Relaxed structures: Au(111) on VN(110) (rock salt structure)

The metal film is strained to fit the substrate, and the learned potential PET-MAD placed it. DFT then relaxed the substrate's upper half and the film's two nearest planes, with the rest of the film rigid.

The substrate's slab alone (36 N and 36 V atoms), relaxed in r2SCAN+rVV10:
72
Lattice="2.894 4.0927 0 -11.576 8.1855 0 0 0 28.0133" pbc="T T F"
N -4.336 4.094 5.5
N -1.442 4.094 5.5
N 1.452 4.094 5.5
N -10.124 8.187 5.5
N -7.23 8.187 5.5
N -4.336 8.187 5.5
V -1.443 2.047 5.753
V -7.231 6.14 5.753
V -4.337 6.14 5.753
V -1.443 6.14 5.753
V -10.125 10.233 5.753
V -7.231 10.233 5.753
V -5.78 4.089 6.801
V -2.886 4.089 6.801
V 0.008 4.089 6.801
V -11.568 8.182 6.801
V -8.674 8.182 6.801
V -5.78 8.182 6.801
N 0.003 2.043 6.971
N -5.785 6.136 6.971
N -2.891 6.136 6.971
N 0.003 6.136 6.971
N -8.679 10.229 6.971
N -5.785 10.229 6.971
V -1.447 2.046 8.432
V 1.447 2.046 8.432
N -4.341 4.093 8.432
N -1.447 4.093 8.432
N 1.447 4.093 8.432
V -7.235 6.139 8.432
V -4.341 6.139 8.432
V -1.447 6.139 8.432
N -10.129 8.185 8.432
N -7.235 8.185 8.432
N -4.341 8.185 8.432
V -7.235 10.232 8.432
V 0.016 3.972 9.81
V -2.917 4.217 9.81
V -5.803 4.259 9.794
V -5.794 8.056 9.802
V -8.681 8.318 9.804
V -8.665 12.123 9.804
N -2.892 2.048 9.854
N 0 1.972 9.918
N -8.681 6.141 9.882
N -5.787 6.155 9.9
N -2.895 6.215 9.917
N -8.681 10.221 9.897
N 1.401 4.039 11.319
N -1.449 4.091 11.292
N -4.297 4.151 11.319
N -10.153 8.193 11.321
N -7.234 8.187 11.305
N -4.313 8.183 11.318
V -1.561 1.999 11.396
V -1.326 6.185 11.386
V -7.243 6.133 11.513
V -7.229 10.24 11.508
V 1.289 2.012 11.63
V -4.173 6.179 11.639
V -5.726 4.313 12.541
V -5.776 8.108 12.524
V -8.691 8.27 12.524
V -8.74 12.068 12.536
V -2.844 3.882 12.576
V -0.053 4.304 12.573
N -8.682 6.141 12.745
N -0.069 1.984 12.757
N -2.819 6.203 12.754
N -5.755 6.209 12.866
N -8.713 10.17 12.864
N -2.893 2.048 12.953

The substrate's slab alone (36 N and 36 V atoms), relaxed in r2SCAN+rVV10:
72
Lattice="2.894 4.0927 0 -11.576 8.1855 0 0 0 28.0133" pbc="T T F"
N -4.336 4.094 5.5
N -1.442 4.094 5.5
N 1.452 4.094 5.5
N -10.124 8.187 5.5
N -7.23 8.187 5.5
N -4.336 8.187 5.5
V -1.443 2.047 5.753
V -7.231 6.14 5.753
V -4.337 6.14 5.753
V -1.443 6.14 5.753
V -10.125 10.233 5.753
V -7.231 10.233 5.753
V -5.78 4.089 6.801
V -2.886 4.089 6.801
V 0.008 4.089 6.801
V -11.568 8.182 6.801
V -8.674 8.182 6.801
V -5.78 8.182 6.801
N 0.003 2.043 6.971
N -5.785 6.136 6.971
N -2.891 6.136 6.971
N 0.003 6.136 6.971
N -8.679 10.229 6.971
N -5.785 10.229 6.971
V -1.447 2.046 8.432
V 1.447 2.046 8.432
N -4.341 4.093 8.432
N -1.447 4.093 8.432
N 1.447 4.093 8.432
V -7.235 6.139 8.432
V -4.341 6.139 8.432
V -1.447 6.139 8.432
N -10.129 8.185 8.432
N -7.235 8.185 8.432
N -4.341 8.185 8.432
V -7.235 10.232 8.432
V -2.893 4.086 9.807
V 0.001 4.086 9.807
V -8.681 8.179 9.807
V -5.787 8.179 9.807
V -2.893 8.179 9.807
V -8.681 12.272 9.807
N -0.001 2.042 9.898
N -5.789 6.135 9.898
N -2.895 6.135 9.898
N -0.001 6.135 9.898
N -8.683 10.227 9.898
N -5.789 10.227 9.898
N -4.343 4.089 11.312
N -1.449 4.089 11.312
N 1.445 4.089 11.312
N -10.131 8.182 11.312
N -7.237 8.182 11.312
N -4.343 8.182 11.312
V -1.452 2.043 11.513
V 1.442 2.043 11.513
V -7.24 6.136 11.513
V -4.346 6.136 11.513
V -1.452 6.136 11.513
V -7.24 10.228 11.513
V -2.897 4.09 12.535
V -0.003 4.09 12.535
V 2.891 4.09 12.535
V -8.685 8.182 12.535
V -5.791 8.182 12.535
V -2.897 8.182 12.535
N -0.004 2.044 12.807
N -5.792 6.136 12.807
N -2.898 6.136 12.807
N -0.004 6.136 12.807
N -8.686 10.229 12.807
N -5.792 10.229 12.807

The strained film alone (40 Au atoms), relaxed in r2SCAN+rVV10:
40
Lattice="2.894 4.0927 0 -11.576 8.1855 0 0 0 28.0133" pbc="T T F"
Au -0.511 0.508 15.018
Au -2.826 2.146 15.018
Au -0.221 3.373 15.018
Au -5.141 3.783 15.018
Au -2.536 5.01 15.018
Au -7.456 5.42 15.018
Au -4.852 6.648 15.018
Au -9.771 7.057 15.018
Au -7.167 8.285 15.018
Au -9.482 9.922 15.018
Au 0.445 1.862 17.463
Au -1.87 3.499 17.463
Au 0.735 4.727 17.463
Au -4.185 5.136 17.463
Au -1.581 6.364 17.463
Au -6.5 6.773 17.463
Au -3.896 8.001 17.463
Au -8.816 8.41 17.463
Au -6.211 9.638 17.463
Au -8.526 11.275 17.463
Au -1.205 1.991 19.843
Au 1.4 3.219 19.843
Au -3.52 3.628 19.843
Au -0.915 4.856 19.843
Au -5.835 5.265 19.843
Au -3.231 6.493 19.843
Au -8.15 6.902 19.843
Au -5.546 8.13 19.843
Au -10.466 8.539 19.843
Au -7.861 9.767 19.843
Au -0.529 0.49 22.211
Au -2.845 2.127 22.211
Au -0.24 3.355 22.211
Au -5.16 3.764 22.211
Au -2.555 4.992 22.211
Au -7.475 5.402 22.211
Au -4.871 6.629 22.211
Au -9.79 7.039 22.211
Au -7.186 8.267 22.211
Au -9.501 9.904 22.211
